Relaxed structures from a DFT study of NMe3 adsorbed on hydroxylated monoclinic HfO2(-111), with 2.3 terminal OH and 2.3 bridging OH per nm²

They can include metastable forms and reference structures, such as a clean host or a free molecule. Learned potentials proposed many of the starting structures, and made any amorphous part.

A slab (C3H21Hf36NO78), relaxed in r2SCAN+rVV10 with the first 45 atoms held:
139
Lattice="11.8704 0 0 -4.9449 11.0328 0 0 0 32" pbc="T T F"
H 5.751 0.775 5.004
H 0.148 4.439 5
H 6.411 8.122 5.001
O 6.536 0.742 5.556
O 0.933 4.409 5.553
O 7.196 8.091 5.554
H 7.313 2.317 5.789
H 1.708 5.995 5.787
H -3.897 9.674 5.787
O 7.827 3.063 6.194
O 2.221 6.74 6.193
O -3.384 10.418 6.194
O 10.59 0.437 6.717
O 4.985 4.115 6.717
O -0.62 7.793 6.717
O 4.18 0.523 6.891
O -1.425 4.201 6.891
O 4.84 7.878 6.891
O 1.743 1.992 7.309
Hf 9.5 2.307 7.263
O 8.008 5.67 7.308
Hf 3.895 5.984 7.263
O 2.403 9.348 7.307
Hf -1.71 9.662 7.263
Hf 6.26 0.164 7.485
O 8.253 0.694 7.528
Hf 3.756 2.563 7.468
Hf 0.655 3.841 7.484
O 2.648 4.372 7.528
Hf -1.849 6.241 7.467
Hf 6.92 7.519 7.484
O -2.957 8.05 7.527
Hf 4.416 9.918 7.467
Hf 0.508 0.409 7.787
Hf 6.774 4.087 7.787
Hf 1.168 7.764 7.787
O 5.817 2.115 8.188
O 0.213 5.793 8.187
O 6.478 9.47 8.187
O -0.555 2.245 8.378
O 5.71 5.923 8.378
O 0.104 9.6 8.378
O 8.502 3.201 8.729
O 2.897 6.879 8.728
O -2.708 10.556 8.728
O 3.699 2.764 9.435
O -1.907 6.436 9.433
O 4.357 10.117 9.432
O 6.613 0.151 9.788
O 1.005 3.826 9.795
O 7.273 7.499 9.784
O 0.204 0.305 9.944
O 6.471 3.974 9.938
O 0.864 7.651 9.936
Hf 5.492 1.978 10.295
Hf -0.112 5.651 10.291
Hf 6.154 9.332 10.292
Hf 5.995 5.951 10.541
Hf 0.391 9.63 10.542
O 4.226 0.414 10.621
Hf -0.273 2.283 10.597
O -1.38 4.089 10.622
O 4.885 7.767 10.617
O 9.624 1.678 10.685
O 4.017 5.359 10.672
O -1.586 9.036 10.67
Hf -2.703 10.854 10.748
Hf 8.522 3.493 10.757
Hf 2.905 7.172 10.75
Hf 8.362 0.111 10.979
Hf 2.754 3.797 10.984
Hf -2.849 7.476 10.976
O 2.429 9.144 11.349
O 1.769 1.799 11.355
O 8.036 5.464 11.353
O 7.242 1.956 11.515
O 1.625 5.629 11.514
O -3.976 9.311 11.493
O 4.557 3.014 11.84
O -1.048 6.678 11.841
O 5.211 10.358 11.838
O -0.296 2.536 12.634
O 5.984 6.204 12.571
O 0.374 9.872 12.57
O 3.199 7.198 12.922
O -2.413 10.871 12.914
O 8.823 3.528 12.962
O 2.434 3.663 13.079
O -3.188 7.351 13.057
O 3.078 10.997 13.067
Hf 1.454 1.681 13.5
Hf 7.731 5.356 13.492
Hf 2.127 9.033 13.51
O 5.598 1.383 13.715
O 6.256 8.737 13.732
Hf 7.596 1.912 13.775
Hf 4.499 3.201 13.802
O -0.012 5.074 13.843
Hf 1.988 5.599 13.802
Hf -1.108 6.908 13.794
Hf -3.623 9.28 13.794
Hf 5.154 10.558 13.8
O 0.239 0.084 14.018
O 6.517 3.756 14.025
Hf 5.006 7.141 14.031
O 0.909 7.445 14.006
Hf -0.603 10.822 14.024
Hf -1.288 3.493 14.207
O 9.645 1.527 14.409
O 4.078 5.242 14.396
O -1.555 8.922 14.41
O -2.362 5.411 14.537
O 3.274 1.659 14.561
O 3.922 9.017 14.576
O 0.522 2.705 15.094
O 6.687 6.389 15.099
O 1.059 10.052 15.086
H 1.061 3.443 15.475
H 7.203 7.151 15.48
H 1.576 10.825 15.464
O 7.275 1.224 15.697
O 7.964 8.679 15.728
O 1.819 5.005 15.753
H 8.078 1.058 16.197
H 2.677 4.955 16.184
H -3.1 8.638 16.25
H 8.031 3.133 16.549
N 10.102 3.613 16.647
H 8.408 4.869 16.551
H -1.304 5.655 16.805
H 9.931 1.528 16.894
C 8.684 3.902 16.96
H 0.09 4.582 17.01
H -0.329 2.171 17.184
C -0.967 4.71 17.23
C 10.482 2.36 17.33
H 8.547 3.924 18.048
H -1.12 4.742 18.316
H 10.254 2.433 18.4

A slab (C3H21Hf36NO78), relaxed in r2SCAN+rVV10 with the first 45 atoms held:
139
Lattice="11.8704 0 0 -4.9449 11.0328 0 0 0 32" pbc="T T F"
H 5.751 0.775 5.004
H 0.148 4.439 5
H 6.411 8.122 5.001
O 6.536 0.742 5.556
O 0.933 4.409 5.553
O 7.196 8.091 5.554
H 7.313 2.317 5.789
H 1.708 5.995 5.787
H -3.897 9.674 5.787
O 7.827 3.063 6.194
O 2.221 6.74 6.193
O -3.384 10.418 6.194
O 10.59 0.437 6.717
O 4.985 4.115 6.717
O -0.62 7.793 6.717
O 4.18 0.523 6.891
O -1.425 4.201 6.891
O 4.84 7.878 6.891
O 1.743 1.992 7.309
Hf 9.5 2.307 7.263
O 8.008 5.67 7.308
Hf 3.895 5.984 7.263
O 2.403 9.348 7.307
Hf -1.71 9.662 7.263
Hf 6.26 0.164 7.485
O 8.253 0.694 7.528
Hf 3.756 2.563 7.468
Hf 0.655 3.841 7.484
O 2.648 4.372 7.528
Hf -1.849 6.241 7.467
Hf 6.92 7.519 7.484
O -2.957 8.05 7.527
Hf 4.416 9.918 7.467
Hf 0.508 0.409 7.787
Hf 6.774 4.087 7.787
Hf 1.168 7.764 7.787
O 5.817 2.115 8.188
O 0.213 5.793 8.187
O 6.478 9.47 8.187
O -0.555 2.245 8.378
O 5.71 5.923 8.378
O 0.104 9.6 8.378
O 8.502 3.201 8.729
O 2.897 6.879 8.728
O -2.708 10.556 8.728
O 3.698 2.767 9.435
O -1.906 6.446 9.436
O 4.36 10.122 9.434
O 6.614 0.149 9.785
O 1.007 3.827 9.788
O 7.275 7.501 9.788
O 0.206 0.3 9.938
O 6.47 3.976 9.938
O 0.866 7.654 9.94
Hf 5.49 1.977 10.296
Hf -0.117 5.657 10.3
Hf 6.153 9.331 10.297
Hf -0.267 2.277 10.546
Hf 5.999 5.954 10.546
Hf 0.394 9.632 10.544
O 4.223 0.414 10.616
O -1.381 4.09 10.622
O 4.886 7.768 10.618
O 9.625 1.683 10.676
O 4.019 5.358 10.677
O -1.581 9.037 10.684
Hf 8.51 3.495 10.753
Hf 2.908 7.171 10.751
Hf -2.7 10.85 10.753
Hf 8.362 0.119 10.985
Hf 2.754 3.795 10.987
Hf -2.848 7.473 10.993
O 1.768 1.796 11.357
O 8.033 5.47 11.358
O 2.436 9.149 11.353
O 7.235 1.95 11.505
O 1.63 5.628 11.507
O -3.971 9.305 11.501
O 4.549 3.006 11.849
O 5.214 10.368 11.846
O -1.057 6.677 11.858
O -0.28 2.53 12.58
O 5.981 6.206 12.577
O 0.4 9.913 12.57
O 8.799 3.52 12.922
O 3.202 7.203 12.921
O -2.413 10.893 12.923
O 2.421 3.658 13.087
O -3.184 7.328 13.089
O 3.088 11.015 13.084
Hf 1.469 1.679 13.516
Hf 7.73 5.358 13.516
Hf 2.135 9.038 13.506
O 5.596 1.395 13.746
O 6.248 8.748 13.729
Hf 7.588 1.926 13.806
Hf 4.493 3.213 13.812
O -0.012 5.071 13.764
Hf 1.984 5.607 13.8
Hf -1.118 6.89 13.828
Hf -3.621 9.275 13.821
Hf 5.155 10.566 13.81
O 0.242 0.092 14.025
Hf -1.264 3.463 14.035
O 6.506 3.771 14.015
Hf 5.009 7.145 14.037
O 0.906 7.454 13.978
Hf -0.603 10.825 14.024
O 9.662 1.569 14.414
O 4.054 5.244 14.409
O -1.527 8.93 14.357
O 3.263 1.669 14.579
O -2.354 5.326 14.581
O 3.921 9.022 14.579
O 0.415 2.716 15.107
O 6.683 6.401 15.099
O 1.067 10.059 15.108
H 0.931 3.465 15.502
H 7.205 7.178 15.465
H 1.585 10.81 15.502
O 7.306 1.325 15.735
O 1.706 5.045 15.743
O -3.858 8.622 15.703
H -3.043 8.37 16.205
H 8.105 1.275 16.266
H 2.515 4.987 16.258
H -0.748 6.207 16.392
H 0.029 7.83 16.357
C -0.554 7.127 16.956
N -1.81 7.737 17.36
H 9.036 5.923 17.494
H -0.96 9.638 17.511
H 0.066 6.819 17.814
C -2.631 6.798 18.114
C -1.564 8.958 18.115
H -2.513 9.441 18.349
H 8.289 7.269 18.367
H -2.138 6.471 19.043
H -1.024 8.761 19.055
